Relaxed structures: F-43m ZnS(110) on I-42d AgAlTe2(101)

6 cells of ZnS(110) on 3 of AgAlTe2(101), with [1-10] along [1-3-1]; the film is strained by +3.4% and +2.2% in the plane and −1.9% along its normal. The learned potential PET-MAD placed the film on the substrate, for up to three pairs of terminations. DFT then relaxed up to 6 Å on each side of the interface, with the rest of the substrate held and the rest of the film rigid, and the same atoms of each slab alone.

The interface (24 Ag, 24 Al, 60 S, 48 Te and 60 Zn atoms), relaxed in r2SCAN+rVV10:
216
Lattice="9.5066 6.7986 0 -9.5066 6.7986 0 0 0 53.76" pbc="T T F"
Te -2.223 3.923 6.889
Te 4.115 3.923 6.889
Te 0.946 10.721 6.889
Ag -0.236 2.425 7.707
Ag -3.405 9.223 7.707
Ag 2.933 9.223 7.707
Ag -6.717 5.281 8.359
Ag -0.379 5.281 8.359
Ag 5.958 5.281 8.359
Te -7.758 7.901 8.819
Te -1.42 7.901 8.819
Te 4.918 7.901 8.819
Al -3.079 3.264 9.236
Al 3.259 3.264 9.236
Al 0.09 10.063 9.236
Te -4.579 5.293 10.059
Te 1.759 5.293 10.059
Te -1.41 12.092 10.059
Al 0.016 0.611 10.738
Al -3.153 7.41 10.738
Al 3.185 7.41 10.738
Te -1.575 2.606 11.309
Te -4.743 9.405 11.309
Te 1.594 9.405 11.309
Ag -6.338 4.735 12.141
Ag 0 4.735 12.141
Ag 6.338 4.735 12.141
Te -8.051 6.804 12.841
Te -1.713 6.804 12.841
Te 4.625 6.804 12.841
Ag -6.338 8.873 13.542
Ag 0 8.873 13.542
Ag 6.338 8.873 13.542
Te -4.753 4.203 14.357
Te 1.584 4.203 14.357
Te -1.584 11.002 14.357
Al -3.169 6.212 14.944
Al 3.169 6.212 14.944
Al 0 13.011 14.944
Te -1.456 1.482 15.645
Te -4.625 8.281 15.645
Te 1.713 8.281 15.645
Al 0 3.551 16.346
Al -3.169 10.35 16.346
Al 3.169 10.35 16.346
Te -1.584 5.56 16.933
Te 4.753 5.56 16.933
Te 1.584 12.359 16.933
Ag -6.338 7.689 17.748
Ag 0 7.689 17.748
Ag 6.338 7.689 17.748
Te 1.456 2.959 18.449
Te -1.713 9.758 18.449
Te 4.625 9.758 18.449
Ag -3.169 5.028 19.15
Ag 3.169 5.028 19.15
Ag 0 11.827 19.15
Te -4.753 7.157 19.964
Te 1.584 7.157 19.964
Te 7.922 7.157 19.964
Al 0 2.368 20.551
Al -3.169 9.166 20.551
Al 3.169 9.166 20.551
Te -1.456 4.436 21.252
Te 4.882 4.436 21.252
Te 1.713 11.235 21.252
Al -6.338 6.505 21.953
Al 0 6.505 21.953
Al 6.338 6.505 21.953
Te 1.584 1.716 22.54
Te -1.584 8.514 22.54
Te 4.753 8.514 22.54
Ag 3.148 3.874 23.37
Ag -3.083 3.744 23.468
Ag 0.145 10.55 23.494
Te -4.896 5.864 24.007
Te 1.521 6.045 23.999
Te 7.841 5.87 24.064
Ag -3.416 8.116 24.615
Ag 3.273 8.07 24.883
Ag 0.484 0.716 24.974
Te -1.074 3.083 25.254
Te 4.593 3.406 25.726
Te 1.673 10.155 25.831
Al -0.186 5.504 25.908
Al -3.445 2.638 26.103
Al 6.335 5.322 26.134
Al -6.183 5.409 26.291
Te -1.67 7.463 26.675
Te 4.921 7.346 27.002
Te -7.513 7.435 27.342
Te -3.962 4.712 27.426
Al -0.056 9.222 27.632
Al 2.913 3.212 27.753
Te 1.259 5.234 28.012
Te -1.567 11.286 28.111
S 0.345 8.467 29.843
S 3.676 3.51 29.925
S 0.101 1.722 30
Zn -0.518 6.159 30.007
S 3.278 10.828 30.018
S -2.805 6.313 30.082
Zn -3.477 10.974 30.099
Zn -3.931 4.294 30.2
S 6.346 6.441 30.161
Zn 8.623 6.462 30.243
Zn -7.186 8.354 30.364
Zn 2.559 8.778 30.442
Zn 2.651 4.984 31.767
Zn -0.532 9.676 31.807
S 0.198 11.902 31.845
Zn -0.622 2.834 31.865
S -2.981 2.901 31.86
S 0.318 5.026 31.869
Zn -6.952 5.058 31.923
S 3.365 7.261 31.908
Zn -3.615 7.387 31.892
S -2.853 9.625 31.88
S -6.031 7.235 31.952
Zn 5.717 7.502 32.02
S 0.253 1.679 33.748
S 3.454 3.92 33.702
Zn -0.521 6.224 33.723
S 0.24 8.478 33.694
Zn -3.682 10.79 33.742
Zn -3.726 4.005 33.765
S -2.882 6.212 33.789
S 6.592 6.223 33.789
Zn -6.89 8.492 33.753
Zn 2.582 8.483 33.781
S 3.409 10.701 33.781
Zn -0.556 13.046 33.755
S -2.907 2.803 35.612
Zn -0.546 2.838 35.613
Zn -6.884 5.104 35.613
S 0.262 5.069 35.612
Zn 2.623 5.104 35.613
S -6.076 7.336 35.612
S 3.431 7.335 35.612
Zn -3.715 7.37 35.613
Zn 5.792 7.37 35.613
S -2.907 9.602 35.612
Zn -0.546 9.636 35.613
S 0.262 11.868 35.612
S 0.262 1.67 37.475
S 3.431 3.936 37.475
Zn -3.715 3.971 37.477
S -2.907 6.202 37.475
Zn -0.546 6.237 37.477
S 6.6 6.202 37.475
Zn -6.884 8.503 37.477
S 0.262 8.469 37.475
Zn 2.623 8.503 37.477
S 3.431 10.735 37.475
Zn -3.715 10.77 37.477
Zn -0.546 13.036 37.477
S -2.907 2.803 39.339
Zn -0.546 2.838 39.34
Zn -6.884 5.104 39.34
S 0.262 5.069 39.339
Zn 2.623 5.104 39.34
S -6.076 7.336 39.339
S 3.431 7.335 39.339
Zn -3.715 7.37 39.34
Zn 5.792 7.37 39.34
S -2.907 9.602 39.339
Zn -0.546 9.636 39.34
S 0.262 11.868 39.339
S 0.262 1.67 41.202
S 3.431 3.936 41.202
Zn -3.715 3.971 41.203
S -2.907 6.202 41.202
Zn -0.546 6.237 41.203
S 6.6 6.202 41.202
Zn -6.884 8.503 41.203
S 0.262 8.469 41.202
Zn 2.623 8.503 41.203
S 3.431 10.735 41.202
Zn -3.715 10.77 41.203
Zn -0.546 13.036 41.203
Zn -0.552 2.847 43.039
Zn -6.89 5.113 43.039
Zn 2.617 5.113 43.039
Zn -3.721 7.379 43.039
Zn 5.786 7.379 43.039
Zn -0.552 9.645 43.039
S -2.917 2.816 43.079
S 0.252 5.083 43.079
S -6.086 7.349 43.079
S 3.421 7.349 43.079
S -2.917 9.615 43.079
S 0.252 11.881 43.079
S 0.258 1.673 44.923
S 3.426 3.939 44.923
S -2.911 6.205 44.923
S 6.595 6.205 44.923
S 0.257 8.472 44.923
S 3.426 10.738 44.923
Zn -3.721 3.975 44.997
Zn -0.552 6.241 44.997
Zn -6.89 8.507 44.997
Zn 2.616 8.507 44.997
Zn -3.721 10.773 44.997
Zn -0.552 13.04 44.997
Zn -0.766 3.159 46.336
Zn -7.104 5.425 46.336
Zn 2.403 5.425 46.336
Zn -3.935 7.691 46.336
Zn 5.572 7.691 46.336
Zn -0.766 9.957 46.336
S -2.947 2.861 46.872
S 0.222 5.127 46.872
S -6.116 7.393 46.872
S 3.391 7.393 46.872
S -2.947 9.66 46.872
S 0.222 11.926 46.872

The strained slab of F-43m ZnS(110) alone (60 S and 60 Zn atoms), relaxed in r2SCAN+rVV10:
120
Lattice="9.5066 6.7986 0 -9.5066 6.7986 0 0 0 30.24" pbc="T T F"
S 0.241 1.727 6.657
S 3.411 3.993 6.657
S -2.927 6.259 6.657
S 6.58 6.26 6.657
S 0.241 8.525 6.658
S 3.41 10.791 6.655
Zn 2.422 2.025 7.194
Zn -3.916 4.292 7.193
Zn 5.591 4.293 7.193
Zn -0.747 6.558 7.194
Zn 8.759 6.558 7.193
Zn 2.422 8.824 7.194
Zn -0.53 2.842 8.53
Zn -6.867 5.109 8.529
Zn 2.64 5.108 8.531
Zn -3.698 7.375 8.53
Zn 5.808 7.376 8.53
Zn -0.53 9.641 8.53
S -2.89 2.806 8.605
S 0.279 5.071 8.606
S -6.059 7.338 8.605
S 3.448 7.337 8.606
S -2.89 9.604 8.605
S 0.28 11.87 8.605
S -2.896 6.216 10.45
S 6.61 6.217 10.45
S 0.272 8.483 10.45
S 3.441 10.749 10.45
S 0.273 1.684 10.45
S 3.442 3.949 10.45
Zn -3.698 3.981 10.486
Zn -0.529 6.247 10.486
Zn -6.867 8.512 10.486
Zn 2.64 8.512 10.486
Zn -3.698 10.779 10.486
Zn -0.529 13.045 10.485
S -2.883 2.802 12.324
Zn -0.522 2.837 12.326
Zn -6.86 5.103 12.326
S 0.286 5.068 12.324
Zn 2.647 5.103 12.326
S -6.052 7.334 12.324
S 3.455 7.334 12.324
Zn -3.691 7.369 12.326
Zn 5.816 7.369 12.326
S -2.883 9.6 12.324
Zn -0.522 9.635 12.326
S 0.286 11.867 12.324
S 0.286 1.669 14.188
S 3.455 3.935 14.188
Zn -3.691 3.97 14.189
S -2.883 6.201 14.188
Zn -0.522 6.236 14.189
S 6.623 6.201 14.188
Zn -6.86 8.502 14.189
S 0.286 8.467 14.188
Zn 2.647 8.502 14.189
S 3.455 10.734 14.188
Zn -3.691 10.768 14.189
Zn -0.522 13.035 14.189
S -2.883 2.802 16.051
Zn -0.522 2.837 16.052
Zn -6.86 5.103 16.052
S 0.286 5.068 16.051
Zn 2.647 5.103 16.052
S -6.052 7.334 16.051
S 3.455 7.334 16.051
Zn -3.691 7.369 16.052
Zn 5.816 7.369 16.052
S -2.883 9.6 16.051
Zn -0.522 9.635 16.052
S 0.286 11.867 16.051
S 0.286 1.669 17.914
S 3.455 3.935 17.914
Zn -3.691 3.97 17.916
S -2.883 6.201 17.914
Zn -0.522 6.236 17.916
S 6.623 6.201 17.914
Zn -6.86 8.502 17.916
S 0.286 8.467 17.914
Zn 2.647 8.502 17.916
S 3.455 10.734 17.914
Zn -3.691 10.768 17.916
Zn -0.522 13.035 17.916
S -2.893 2.815 19.791
Zn -0.528 2.845 19.752
Zn -6.866 5.111 19.752
S 0.276 5.081 19.791
Zn 2.641 5.111 19.752
S -6.062 7.348 19.791
S 3.445 7.348 19.791
Zn -3.697 7.378 19.752
Zn 5.81 7.378 19.752
S -2.893 9.614 19.791
Zn -0.528 9.644 19.752
S 0.276 11.88 19.791
S 0.281 1.672 21.636
S 3.45 3.938 21.636
S -2.888 6.204 21.636
S 6.619 6.204 21.636
S 0.281 8.47 21.636
S 3.45 10.736 21.636
Zn -3.697 3.973 21.709
Zn -0.529 6.24 21.709
Zn -6.866 8.506 21.709
Zn 2.64 8.506 21.709
Zn -3.697 10.772 21.709
Zn -0.528 13.038 21.709
Zn -0.742 3.157 23.049
Zn -7.08 5.424 23.049
Zn 2.427 5.424 23.049
Zn -3.911 7.69 23.049
Zn 5.596 7.69 23.049
Zn -0.742 9.956 23.049
S -2.923 2.86 23.585
S 0.246 5.126 23.585
S -6.092 7.392 23.585
S 3.415 7.392 23.585
S -2.923 9.658 23.585
S 0.246 11.924 23.585

The interface (24 Ag, 24 Al, 60 S, 48 Te and 60 Zn atoms), relaxed in r2SCAN+rVV10:
216
Lattice="9.5066 6.7986 0 -9.5066 6.7986 0 0 0 53.76" pbc="T T F"
Te -7.851 7.977 6.804
Te -1.513 7.977 6.804
Te 4.825 7.977 6.804
Te -4.704 5.383 7.762
Te 1.634 5.383 7.762
Te -1.535 12.182 7.762
Al -3.585 3.091 8.056
Al 2.753 3.091 8.056
Al -0.416 9.89 8.056
Al 0.004 0.51 8.68
Al -3.165 7.308 8.68
Al 3.173 7.308 8.68
Te -1.454 2.64 9.41
Te -4.623 9.439 9.41
Te 1.715 9.439 9.41
Ag -6.191 4.862 10.058
Ag 0.147 4.862 10.058
Ag 6.484 4.862 10.058
Te -8.073 6.777 10.83
Te -1.735 6.777 10.83
Te 4.602 6.777 10.83
Ag -6.358 8.859 11.509
Ag -0.02 8.859 11.509
Ag 6.318 8.859 11.509
Te -4.753 4.203 12.352
Te 1.584 4.203 12.352
Te -1.584 11.002 12.352
Al -3.169 6.212 12.939
Al 3.169 6.212 12.939
Al 0 13.011 12.939
Te -1.456 1.482 13.64
Te -4.625 8.281 13.64
Te 1.713 8.281 13.64
Al 0 3.551 14.341
Al -3.169 10.35 14.341
Al 3.169 10.35 14.341
Te -1.584 5.56 14.928
Te 4.753 5.56 14.928
Te 1.584 12.359 14.928
Ag -6.338 7.689 15.742
Ag 0 7.689 15.742
Ag 6.338 7.689 15.742
Te 1.456 2.959 16.443
Te -1.713 9.758 16.443
Te 4.625 9.758 16.443
Ag -3.169 5.028 17.144
Ag 3.169 5.028 17.144
Ag 0 11.827 17.144
Te -4.753 7.157 17.959
Te 1.584 7.157 17.959
Te 7.922 7.157 17.959
Al 0 2.368 18.546
Al -3.169 9.166 18.546
Al 3.169 9.166 18.546
Te -1.456 4.436 19.247
Te 4.882 4.436 19.247
Te 1.713 11.235 19.247
Al -6.338 6.505 19.948
Al 0 6.505 19.948
Al 6.338 6.505 19.948
Te 1.584 1.716 20.535
Te -1.584 8.514 20.535
Te 4.753 8.514 20.535
Ag -3.169 3.845 21.35
Ag 3.169 3.845 21.35
Ag 0 10.643 21.35
Te -4.882 5.913 22.05
Te 1.456 5.913 22.05
Te 7.794 5.913 22.05
Ag 0 1.184 22.751
Ag -3.169 7.982 22.751
Ag 3.169 7.982 22.751
Te -1.545 3.302 23.533
Te 1.684 10.199 23.46
Te -4.787 10.076 23.632
Al 6.273 5.333 24.143
Al 0.044 5.3 24.205
Al -6.33 5.405 24.16
Te -1.162 7.565 24.833
Te 4.643 7.261 24.887
Te -7.793 7.467 24.92
Al -3.307 2.561 25.357
Al 0.265 9.694 25.567
Al 3.228 2.666 25.718
Te -4.46 4.882 25.86
Te -1.511 11.565 26.088
Te 1.532 4.67 26.347
Ag -3.324 7.379 26.401
Ag -0.342 0.455 26.694
Ag 2.567 7.219 27.089
Ag -0.4 3.229 27.589
Te 1.91 9.861 27.586
Te 6.881 8.482 27.674
Te -4.99 8.878 27.908
Ag -2.445 9.767 27.909
Ag -4.843 3.471 28.267
S 5.192 5.159 30.011
S -7.667 7.313 29.991
S -4.321 5.173 30.08
S 2.031 7.245 30.053
Zn -5.363 7.307 30.1
Zn 1.136 9.423 30.066
S -1.197 9.683 30.098
S -0.986 3.057 30.306
Zn 4.237 7.138 30.528
Zn -2.142 11.711 30.538
Zn 1.193 2.552 30.65
Zn -2.138 4.964 30.634
Zn -5.169 4.03 31.937
Zn 4.477 3.993 31.893
Zn -8.269 6.196 31.905
S -4.356 8.525 31.894
S 1.998 10.759 31.867
Zn -1.934 1.737 31.969
Zn 1.265 6.239 31.957
S 8.377 6.324 32.002
Zn -2.008 8.557 31.952
S 5.222 8.611 31.972
S 2.136 4.038 32.06
S -1.102 6.386 32.05
S -4.308 5.166 33.826
S 5.217 5.164 33.828
S -7.476 7.394 33.81
Zn -5.111 7.409 33.819
S 2.051 7.434 33.84
Zn 4.411 7.399 33.85
S -1.14 9.708 33.83
Zn 1.238 9.668 33.807
Zn 1.246 2.831 33.88
S -1.121 2.905 33.865
Zn -1.943 5.129 33.873
Zn -1.942 11.93 33.871
Zn -1.932 1.737 35.701
Zn -5.101 4.004 35.701
S 2.045 4.038 35.7
Zn 4.406 4.004 35.701
Zn -8.269 6.27 35.701
S -1.124 6.305 35.7
Zn 1.237 6.27 35.701
S 8.383 6.305 35.7
Zn -1.932 8.536 35.701
S -4.293 8.571 35.7
S 5.214 8.571 35.7
S 2.045 10.837 35.7
S -1.124 2.905 37.563
Zn 1.237 2.87 37.564
Zn -1.932 5.137 37.564
S -4.293 5.171 37.563
S 5.214 5.171 37.563
S -7.462 7.438 37.563
Zn -5.101 7.403 37.564
S 2.045 7.438 37.563
Zn 4.406 7.403 37.564
S -1.124 9.704 37.563
Zn 1.237 9.669 37.564
Zn -1.932 11.935 37.564
Zn -1.932 1.737 39.428
Zn -5.101 4.004 39.428
S 2.045 4.038 39.426
Zn 4.406 4.004 39.428
Zn -8.269 6.27 39.428
S -1.124 6.305 39.426
Zn 1.237 6.27 39.428
S 8.383 6.305 39.426
Zn -1.932 8.536 39.428
S -4.293 8.571 39.426
S 5.214 8.571 39.426
S 2.045 10.837 39.426
S -1.124 2.905 41.29
Zn 1.237 2.87 41.291
Zn -1.932 5.137 41.291
S -4.293 5.171 41.29
S 5.214 5.171 41.29
S -7.462 7.438 41.29
Zn -5.101 7.403 41.291
S 2.045 7.438 41.29
Zn 4.406 7.403 41.291
S -1.124 9.704 41.29
Zn 1.237 9.669 41.291
Zn -1.932 11.935 41.291
Zn -1.938 1.729 43.127
Zn -5.107 3.995 43.127
Zn 4.4 3.995 43.127
Zn -8.275 6.261 43.127
Zn 1.231 6.261 43.127
Zn -1.938 8.527 43.127
S 2.035 4.025 43.167
S -1.134 6.291 43.167
S 8.373 6.291 43.167
S -4.303 8.558 43.167
S 5.204 8.557 43.167
S 2.035 10.824 43.167
S -1.128 2.902 45.011
S -4.297 5.168 45.011
S 5.21 5.168 45.011
S -7.466 7.435 45.011
S 2.041 7.435 45.011
S -1.128 9.701 45.011
Zn 1.231 2.867 45.085
Zn -1.938 5.133 45.085
Zn -5.107 7.399 45.085
Zn 4.4 7.399 45.085
Zn 1.231 9.665 45.085
Zn -1.938 11.932 45.085
Zn 4.186 3.683 46.424
Zn 1.017 5.949 46.424
Zn -2.152 8.215 46.424
Zn 7.355 8.215 46.424
Zn 4.186 10.481 46.424
Zn 1.017 12.748 46.424
S 2.005 3.981 46.96
S -1.164 6.247 46.96
S 8.343 6.247 46.96
S -4.333 8.513 46.96
S 5.174 8.513 46.96
S 2.005 10.779 46.96
